Relaxed structures from a DFT study of these cases:
- a C dangling bond (backed by three Si) with added Cl near the interface of SiO2 on the polar faces of 4H-SiC
- a C dangling bond (backed by three Si) near the interface of SiO2 on the polar faces of 4H-SiC

They can include metastable forms and reference structures, such as a clean host or a free molecule. Learned potentials proposed many of the starting structures, and made any amorphous part.

A periodic cell (C91ClH7O63Si120), relaxed in HSE06:
282
Lattice="11.0972 0 0 -0.4268 11.089 0 -0.8096 0.6209 25.9901" pbc="T T T"
C 4.049 4.625 0.513
C 4.935 1.626 0.644
C 3.151 7.599 0.644
C 6.146 6.851 0.714
C 8.259 9.021 0.711
C 2.314 10.551 0.744
C 10.847 0.107 0.756
C 7.949 1.043 0.763
C 1.89 2.391 0.835
C 10.011 3.033 0.795
C 7.022 3.881 0.802
C 0.946 5.305 0.751
C 9.163 6.058 0.814
C 0.171 8.279 0.812
C 5.293 9.803 0.779
Si 2.736 5.836 1.193
Si 3.652 2.898 1.261
Si 5.726 5.121 1.307
Si 4.862 8.072 1.335
Si 1.885 8.807 1.344
Si 7.021 10.318 1.278
Si 1.451 0.634 1.384
Si 6.588 2.169 1.38
Si 0.581 3.588 1.424
Si 8.728 4.308 1.405
Si 7.84 7.314 1.366
Si 9.97 9.493 1.378
Si 4.027 11.035 1.357
Si 9.628 1.354 1.508
Si -0.245 6.582 1.459
C 2.739 5.834 3.139
C 3.618 2.892 3.181
C 5.717 5.106 3.207
C 7.863 7.316 3.246
C 4.865 8.066 3.22
C 1.894 8.801 3.233
C 7.022 10.307 3.197
C 4.026 11.03 3.239
C 1.462 0.664 3.262
C 9.596 1.381 3.342
C 6.582 2.148 3.258
C 0.606 3.612 3.289
C 8.727 4.349 3.276
C -0.243 6.572 3.307
C 9.989 9.519 3.261
Si 2.335 4.121 3.836
Si 4.438 6.337 3.831
Si 6.579 8.568 3.841
Si 6.16 0.422 3.868
Si 3.18 1.171 3.861
Si 0.202 1.89 3.929
Si 8.291 2.626 3.9
Si 5.304 3.385 3.862
Si 10.43 4.844 3.91
Si 7.427 5.59 3.862
Si 1.484 7.068 3.856
Si 9.567 7.805 3.898
Si 3.596 9.302 3.865
Si 0.608 10.021 3.883
Si 8.715 10.745 3.903
C 2.338 4.121 5.741
C 4.446 6.34 5.732
C 1.485 7.07 5.75
C 6.58 8.562 5.738
C 6.161 0.412 5.758
C 3.178 1.168 5.761
C 0.195 1.893 5.8
C 8.291 2.627 5.777
C 5.306 3.378 5.756
C 10.434 4.847 5.782
C 7.434 5.592 5.751
C 9.575 7.807 5.777
C 3.599 9.3 5.759
C 0.613 10.026 5.775
C 8.716 10.75 5.782
Si 1.476 0.664 6.406
Si 9.573 1.391 6.389
Si 6.579 2.133 6.382
Si 3.607 2.888 6.393
Si 0.634 3.625 6.386
Si 8.719 4.357 6.379
Si 5.722 5.109 6.366
Si 2.755 5.841 6.386
Si -0.224 6.577 6.375
Si 7.855 7.325 6.365
Si 4.876 8.064 6.373
Si 1.9 8.795 6.39
Si 10.003 9.529 6.403
Si 7.007 10.274 6.399
Si 4.03 11.022 6.393
C 5.721 5.112 8.246
C -0.216 6.582 8.249
C 7.856 7.332 8.239
C 1.475 0.668 8.293
C 9.573 1.389 8.259
C 6.576 2.124 8.262
C 3.609 2.883 8.288
C 0.641 3.626 8.261
C 8.725 4.356 8.254
C 2.754 5.841 8.281
C 4.881 8.063 8.266
C 1.902 8.796 8.279
C 10.007 9.535 8.284
C 7.009 10.279 8.288
C 4.03 11.019 8.287
Si 6.986 3.856 8.838
Si 9.158 6.115 8.826
Si 7.87 0.917 8.918
Si 4.878 1.65 8.942
Si 1.906 2.4 8.927
Si 10.036 3.104 8.851
Si 4.029 4.607 8.919
Si 1.048 5.345 8.912
Si 6.159 6.831 8.89
Si 3.184 7.565 8.917
Si 0.194 8.3 8.903
Si 8.292 9.045 8.904
Si 5.304 9.783 8.922
Si 2.328 10.521 8.917
Si -0.668 11.265 8.91
C 10.05 3.092 10.709
C 6.98 3.847 10.685
C 9.16 6.121 10.672
C 7.876 0.922 10.825
C 1.906 2.409 10.83
C 4.035 4.608 10.822
C 1.049 5.342 10.819
C 6.163 6.83 10.784
C 3.191 7.568 10.819
C 0.192 8.295 10.79
C 8.293 9.045 10.796
C 5.307 9.784 10.824
C 2.325 10.524 10.803
C -0.67 11.274 10.799
C 4.878 1.649 10.867
Si 8.73 4.354 11.09
Si 1.47 0.675 11.408
Si 5.769 5.092 11.386
Si -0.26 6.561 11.396
Si 7.88 7.299 11.387
Si 1.895 8.799 11.419
Si 10.012 9.542 11.395
Si 7.018 10.28 11.438
Si 9.585 1.425 11.454
Si 6.603 2.164 11.451
Si 3.599 2.9 11.5
Si 0.601 3.621 11.456
Si 2.762 5.844 11.451
Si 4.899 8.06 11.463
Si 4.02 10.998 11.48
C 8.739 4.337 12.812
C 1.476 0.677 13.263
C 5.817 5.081 13.264
C -0.286 6.531 13.295
C 7.9 7.268 13.28
C 1.878 8.796 13.292
C 10.016 9.557 13.262
C 7.019 10.28 13.325
C 9.583 1.453 13.428
C 6.62 2.177 13.38
C 0.564 3.626 13.407
C 2.785 5.86 13.353
C 4.919 8.056 13.401
C 4.02 10.98 13.401
C 3.582 2.921 13.459
Si 10.193 4.791 13.841
Si 7.638 5.435 13.787
Si 9.595 7.813 13.843
Si 8.356 2.881 13.871
Si 4.556 6.299 13.916
Si 1.421 7.071 13.892
Si 0.618 10.045 13.883
Si 8.729 10.775 13.925
Si 6.17 0.429 13.964
Si 3.161 1.146 13.96
Si 0.226 1.872 13.99
Si 5.349 3.415 13.957
Si 2.248 4.197 14.035
Si 6.664 8.526 13.957
Si 3.557 9.216 14.031
C 8.719 4.406 15.128
H 1.262 7.141 15.339
O 4.799 6.166 15.543
O 9.538 7.944 15.472
O 0.671 10.214 15.527
O 6.066 0.439 15.579
O 2.955 1.025 15.589
O 0.434 1.657 15.648
O 5.515 3.633 15.586
O 1.999 4.491 15.648
O 6.993 8.563 15.586
O 3.334 8.944 15.649
O 8.736 10.514 15.554
Si 8.488 9.005 16.12
Si 1.532 0.542 16.218
H 8.702 4.448 16.213
Si 5.191 4.92 16.511
Si 6.228 0.753 17.14
H 10.415 1.787 17.058
Si 2.408 5.146 17.079
O 2.453 6.76 17.078
Si 3.087 8.254 17.11
O 7.462 1.777 17.308
O 3.884 4.581 17.396
O 6.276 5.286 17.643
O 4.899 1.472 17.735
O 8.752 8.957 17.687
O 4.54 8.201 17.801
O 1.228 11.492 17.818
O 10.034 1.569 17.918
O 6.071 10.416 17.868
O 2.093 9.103 18.062
O 1.509 4.598 18.303
Si 8.622 2.165 18.362
O 8.717 3.788 18.489
Si 5.581 9.082 18.649
O 8.95 6.492 18.689
Si 8.393 7.997 18.929
Si 1.494 10.324 18.939
O 6.784 8.082 19.047
Si 4.565 2.228 19.132
Si 5.887 5.047 19.239
O 3.005 2.619 19.257
O 5.494 3.495 19.403
Si 8.703 5.083 19.462
Si 1.901 3.725 19.623
H 4.839 5.945 19.714
O 0.093 10.007 19.664
O 8.206 1.459 19.755
O 4.876 9.57 20.004
O 7.233 5.238 20.119
O 0.55 3.014 20.156
O 2.528 10.673 20.157
O 4.973 1.177 20.278
O 9.059 8.599 20.256
O 9.806 4.865 20.613
Si 4.073 10.784 20.678
O 2.451 4.685 20.835
Si -0.989 9.684 20.817
Si 8.71 1.17 21.255
Si -0.492 3.61 21.253
O 9.285 10.987 21.3
O 9.569 2.474 21.7
O 1.025 6.698 21.738
Si 1.674 5.267 22.138
O -0.249 9.002 22.086
O 7.388 0.924 22.169
O 4.535 10.718 22.232
O 0.444 4.223 22.444
Si 0.16 7.606 22.761
Si 5.671 11.555 23.051
O 9.919 6.777 23.201
O 2.571 5.53 23.459
O 5.347 1.656 23.809
O 8.841 4.442 24.129
O 1.111 7.834 24.053
O 4.06 3.674 24.219
O 2.818 1.383 24.282
O 9.564 1.921 24.26
O 5.085 5.953 24.342
O 3.9 8.114 24.293
O 6.627 8.255 24.285
O 2.308 10.01 24.328
O 6.204 10.682 24.292
O 0.001 11.285 24.322
O 8.742 10.286 24.366
Si 9.526 5.897 24.494
Si 3.665 5.156 24.601
Si 4.143 2.177 24.731
Si 5.302 7.484 24.837
Si 2.399 8.479 24.778
Si 7.307 9.655 24.843
Si 1.512 11.273 24.881
Si 9.614 11.592 24.874
Si 8.765 3.095 25.056
Cl 0.922 3.239 25.056
O -0.18 5.852 25.338
O 7.383 2.184 25.395
O 8.425 6.725 25.361
H 6.24 4.485 25.699
H -0.664 8.845 25.709
H 4.455 10.429 25.676
